Relaxed surfaces of TcAs3Ag12Se16 (Cm)

Miller indices refer to the conventional cell with roughly a = 13.3 Å, b = 15.9 Å, c = 9.9 Å, beta = 132.0°. A slab's termination, or an adsorbate's site, needn't be the most stable one. Unless it was free, the lattice is the bulk crystal's, which may come from another functional.

A (001) slab (24 Ag, 6 As, 32 Se and 2 Tc atoms, net moment 4 μB), relaxed in r2SCAN+rVV10 with the first 32 atoms held:
64
Lattice="10.4096 0 0 -1.8691 10.2405 0 0 0 27.2922" pbc="T T F"
Se 6.091 7.303 10.549
Se 1.801 2.16 10.554
Ag 8.423 10.1 10.962
Ag 4.304 5.161 11.208
Se 9.223 4.873 11.292
Se 3.138 9.948 11.292
As 7.746 3.043 11.416
As 1.602 8.167 11.416
Ag 3.927 2.122 12.03
Ag 1.383 4.245 12.03
Ag 8.227 7.291 11.995
Ag 5.695 9.403 11.995
Se 8.855 1.348 12.622
Se -0.264 8.953 12.622
Se 5.89 3.708 12.703
Se 2.59 6.46 12.703
Se 3.533 1.311 14.615
Se 0.656 3.711 14.615
Se 7.822 6.486 14.589
Se 4.977 8.86 14.589
Ag 9.064 2.14 15.23
Ag 0.478 9.301 15.23
Ag 6.663 4.249 15.29
Ag 2.984 7.318 15.29
Se 4.033 4.836 15.762
Tc 2.526 3.029 15.851
As 6.823 8.18 15.895
Se 8.327 9.985 15.985
Ag 9.433 5.11 16.079
Ag 3.333 10.197 16.079
Se 6.964 2.137 16.733
Se 0.852 7.234 16.733
Se 7.872 6.446 7.139
Se 4.928 8.901 7.139
Se 3.552 1.365 7.178
Se 0.705 3.739 7.178
Ag 9.405 2.221 8.339
Ag 6.681 4.561 8.339
Ag 3.287 7.391 8.339
Ag 0.496 9.651 8.339
Tc 6.733 8.074 8.399
Se 8.245 9.886 8.383
As 2.533 3.037 8.475
Se 4.037 4.841 8.609
Ag 5.23 0.092 8.707
Ag -0.849 5.161 8.707
Se 7.028 2.192 9.337
Se 0.895 7.308 9.337
Se 1.758 2.108 17.89
Se 6.112 7.329 17.965
Ag 4.374 5.244 18.331
Ag 8.536 10.234 18.605
Se 9.321 4.722 18.681
Se 2.971 10.017 18.681
Ag 4.114 2.418 18.79
As 7.728 2.996 18.828
Ag 1.64 4.481 18.79
As 1.56 8.141 18.828
Ag 8.492 7.218 18.947
Ag 5.576 9.65 18.947
Se 5.876 3.804 20.019
Se 2.687 6.464 20.019
Se 8.701 1.302 20.121
Se -0.282 8.793 20.121

A (001) slab (24 Ag, 6 As, 32 Se and 2 Tc atoms, net moment 4 μB), relaxed in r2SCAN+rVV10 with the first 24 atoms held:
64
Lattice="10.4096 0 0 -1.8691 10.2405 0 0 0 29.1788" pbc="T T F"
Se 1.801 2.16 12.44
Se 6.091 7.303 12.436
Ag 8.423 10.1 12.848
Ag 4.304 5.161 13.094
Se 9.223 4.873 13.179
Se 3.138 9.948 13.179
As 7.746 3.043 13.302
As 1.602 8.167 13.302
Ag 3.927 2.122 13.916
Ag 1.383 4.245 13.916
Ag 8.227 7.291 13.882
Ag 5.695 9.403 13.882
Se 8.855 1.348 14.509
Se -0.264 8.953 14.509
Se 5.89 3.708 14.589
Se 2.59 6.46 14.589
Se 3.533 1.311 16.501
Se 0.656 3.711 16.501
Se 7.822 6.486 16.476
Se 4.977 8.86 16.476
Ag 9.064 2.14 17.116
Ag 0.478 9.301 17.116
Ag 6.663 4.249 17.177
Ag 2.984 7.318 17.177
Se -0.433 7.268 8.238
Se 7.734 6.72 8.726
Se 0.829 3.664 9.009
Se 3.613 1.256 9.054
Se 4.635 8.983 9.148
Ag 0.078 9.598 9.22
Tc 6.485 8.116 10.224
Ag 9.552 2.239 10.318
As 2.621 2.947 10.328
Ag 3.41 7.052 10.344
Se 8.068 9.852 10.291
Se 4.266 4.618 10.505
Ag 5.414 0.54 10.771
Ag 0.012 5.173 10.914
Ag 7.449 5.369 10.93
Se 7.131 2.619 11.084
Se 0.93 7.617 11.073
Se 8.366 10.001 17.611
Tc 2.561 3.059 17.695
Se 4.055 4.871 17.675
As 6.838 8.208 17.714
Ag 9.423 5.057 18.01
Ag 3.347 10.157 18.053
Se 6.964 2.206 18.708
Se 0.904 7.328 18.75
Se 1.836 2.181 19.765
Ag 9.892 0.716 19.931
Se 6.388 7.538 19.913
Ag 8.912 7.087 19.99
Ag 4.552 5.557 20.174
Ag 1.907 4.567 20.639
Se 9.504 4.614 20.642
Se 2.806 10.1 20.603
Ag 4.201 2.583 20.682
Ag 5.341 9.767 20.733
As 7.714 3.106 20.817
As 1.328 8.236 20.972
Se 5.896 4.014 21.948
Se 2.768 6.585 21.9
Se 8.617 1.309 22.037

A (010) slab (24 Ag, 6 As, 32 Se and 2 Tc atoms, net moment 2 μB), relaxed in r2SCAN+rVV10 with the first 32 atoms held:
64
Lattice="9.9239 0 0 0.9932 9.9021 0 0 0 28.8712" pbc="T T F"
Se 1.178 0.67 11.252
Se 7.553 1.717 11.252
Tc 8.337 3.936 11.252
Ag 4.808 4.145 11.252
Se 6.827 5.742 11.252
Se 3.104 6.643 11.252
As 3.811 8.887 11.252
Ag 9.926 9.107 11.252
Ag 5.569 1.758 12.901
Ag 1.116 6.644 12.909
Se 9.706 4.263 13.125
Se 5.223 9.271 13.105
Se 3.425 3.199 13.309
Se 8.882 8.031 13.401
Ag 6.351 6.975 13.648
Ag 0.992 2.003 13.657
Se 6.908 1.323 15.214
As 3.925 4.446 15.246
Se 6.237 4.947 15.231
Ag 4.134 8.255 15.223
Ag 8.599 3.304 15.276
Se 2.442 6.274 15.285
As 9.384 9.397 15.252
Se 1.771 9.898 15.268
Ag 6.451 6.954 16.842
Ag 0.892 2.024 16.851
Se 3.424 3.08 17.098
Se 8.884 8.15 17.19
Se 9.689 4.32 17.394
Se 5.241 9.214 17.374
Ag 5.581 1.693 17.59
Ag 1.104 6.709 17.598
Se 0.346 0.731 6.848
Se 2.495 6.483 7.035
As 9.214 9.445 6.981
Se 6.547 1.201 7.198
As 4 4.706 7.164
Se 6.207 5.47 7.238
Ag 2.951 8.942 7.879
Ag 7.489 3.4 8.204
Ag 1.229 1.948 8.926
Se 9.059 8.156 9.042
Ag 6.586 7.226 9.06
Se 3.464 3.415 9.157
Se 5.105 9.31 9.338
Se 9.67 4.19 9.367
Ag 1.247 6.687 9.366
Ag 5.498 1.789 9.617
As 8.213 4.049 19.249
Se 1.324 0.573 19.303
Se 7.515 1.778 19.297
Se 6.477 5.696 19.272
Tc 3.971 8.862 19.301
Ag 9.827 9.244 19.289
Ag 4.054 4.27 19.405
Se 2.871 6.821 19.579
Ag 5.301 1.87 20.57
Ag 1.668 2.79 20.604
Ag 7.557 7.653 20.562
Ag 10.319 6.704 20.739
Se 5.421 9.283 20.995
Se 9.564 4.273 21.121
Se 9.444 8.851 21.738
Se 3.763 3.358 21.805

A (11-1) slab (24 Ag, 6 As, 32 Se and 2 Tc atoms, net moment 2.1 μB), relaxed in r2SCAN+rVV10 with the first 36 atoms held:
64
Lattice="9.9518 0 0 4.4807 9.396 0 0 0 32.7264" pbc="T T F"
Ag 12.329 4.993 11.517
Se 7.946 6.913 11.645
Ag 7.647 4.222 11.691
Se 10.908 9.269 11.701
Se 10.157 0.669 12.6
Ag 5.807 7.746 12.877
As 9.617 7.817 13.036
Se 3.557 3.268 13.283
Ag 7.647 1.417 13.423
Se 11.026 6.051 13.7
Ag 2.378 0.916 14.035
Se 7.489 3.859 14.24
Tc 5.204 4.152 14.715
Se 4.742 6.445 14.863
Se 8.888 9.012 14.942
Ag 9.852 4.712 15.621
Se 7.946 0.171 15.809
Ag 6.869 7.648 15.799
Ag 12.191 6.833 15.903
Se 11.026 2.395 15.958
Se 4.742 3.258 16.831
Ag 5.807 0.9 17.105
As 9.617 1.01 17.24
Se 8.177 5.769 17.333
Ag 2.239 4.014 17.644
Se 5.437 8.562 17.94
Ag 6.869 3.556 18.326
Se 11.993 6.463 18.457
As 9.69 6.715 18.865
Se 9.167 9.01 19.054
Se 8.888 2.179 19.162
Ag 6.858 0.786 19.918
Se 2.475 2.706 20.046
Ag 2.176 0.015 20.092
Se 5.437 5.062 20.102
Ag 4.357 7.485 20.111
Se 6.321 6.561 7.699
Ag 4.733 8.415 8.186
As 4.865 5.003 8.815
Se 8.915 0.98 9.012
Ag 7.208 8.2 9.522
Se 6.422 3.372 9.558
Se 2.84 1.374 9.697
As 10.628 1.705 10.468
Ag 12.98 8.192 10.526
Se 10.178 3.957 10.664
Se 4.492 6.167 10.911
Ag 4.916 2.132 11.275
Se 9.283 5.912 21.067
Ag 10.154 3.46 21.211
As 4.219 3.51 21.418
Se 12.568 8.447 21.759
Se 5.529 1.74 22.136
Ag 6.827 6.016 22.07
Ag 11.616 5.96 22.14
Se 6.542 8.768 22.568
Tc 14.293 9.126 23.209
Ag 7.007 3.406 23.32
Se 9.361 2.052 23.366
Se 3.544 4.71 23.382
Ag 11.443 3.35 23.737
Se 7.915 5.47 24.379
Ag 5.691 6.647 24.551
Se 13.88 8.268 25.295

A (10-1) slab (36 Ag, 9 As, 48 Se and 3 Tc atoms, net moment 2 μB), relaxed in r2SCAN+rVV10 with the first 40 atoms held:
96
Lattice="9.9518 0 0 0 15.9886 0 0 0 29.2698" pbc="T T F"
Ag 2.239 1.657 12.175
Ag 2.176 6.346 12.157
Ag 2.176 9.643 12.157
Ag 2.239 14.332 12.175
Ag 6.858 5.599 12.414
Ag 6.858 10.39 12.414
Ag 6.869 2.405 12.516
Se 8.888 4.015 12.503
Se 8.888 11.973 12.503
Ag 6.869 13.584 12.516
Se 8.177 0 12.834
Se 8.038 7.994 13.011
Se 2.475 4.032 13.532
Se 2.475 11.956 13.532
Se 2.018 7.994 14.136
Se 2.042 0 14.155
As 9.69 0 14.634
Tc 9.684 7.994 14.694
Se 5.437 2.057 14.818
Se 5.555 5.846 14.828
Se 5.555 10.143 14.828
Se 5.437 13.932 14.818
Ag 0.335 3.971 15.018
Ag 0.335 12.018 15.018
As 4.146 3.994 15.191
As 4.146 11.994 15.191
Ag 4.381 7.994 15.759
Se 9.167 1.853 16.001
Se 9.222 6.121 16.024
Se 9.222 9.867 16.024
Se 9.167 14.136 16.001
Ag 4.357 0 16.099
Ag 6.656 1.649 17.094
Ag 6.72 6.338 17.113
Ag 6.72 9.651 17.113
Ag 6.656 14.34 17.094
Ag 1.387 2.396 17.352
Se 3.416 3.979 17.44
Se 3.416 12.01 17.44
Ag 1.387 13.593 17.352
Se 4.252 3.685 6.979
Se 4.28 12.068 6.993
Se 3.412 7.908 8.006
Ag 2.71 5.322 8.162
Ag 2.759 10.477 8.242
Se 3.51 15.873 8.242
Ag 2.617 2.497 8.373
Ag 2.65 13.284 8.379
Se 7.918 4.099 8.636
Ag 7.353 9.942 8.601
Se 7.107 15.556 8.605
Se 7.091 7.504 8.672
Se 7.851 12.344 8.669
Ag 6.897 1.974 9.426
Ag 5.001 4.087 9.401
Ag 5.17 11.711 9.399
As 5.004 7.818 9.676
Tc 5.142 15.773 9.802
Se 0.893 6.017 9.9
Se 0.836 10.023 9.916
Se 0.824 1.991 10.037
Se 0.88 14.018 10.002
As 9.559 4.068 10.242
As 9.532 12.033 10.247
Ag 9.027 15.983 10.339
Ag 8.955 8.036 10.487
Se 4.743 13.844 11.047
Se 4.784 1.758 11.071
Se 4.672 5.986 11.136
Se 4.747 9.724 11.093
Ag 1.426 5.666 17.506
Se 2.797 8.067 17.805
Ag 1.26 10.339 17.801
Se 2.869 0.113 18.17
Se 7.295 3.961 18.288
Se 7.218 12.081 18.322
Ag 9.387 0.788 18.759
Se 6.698 0.022 19.065
Se 6.625 7.984 19.072
Se 9.941 6.303 19.648
Ag 9.192 8.759 19.606
Ag 5.134 4.304 19.672
As 4.289 8.145 19.672
Se 0.013 14.378 19.656
Ag 5 11.978 19.764
Tc 4.516 0.07 19.875
Ag 2.493 13.841 19.948
Se 0.441 2.816 20.126
Ag 2.246 4.701 20.194
Se 0.377 10.939 20.212
As 8.596 4.407 20.278
As 8.547 12.518 20.286
Se 3.845 9.981 20.948
Se 4.315 2.041 20.964
Se 4.083 6.231 21.081
Se 4.553 14.182 21.306
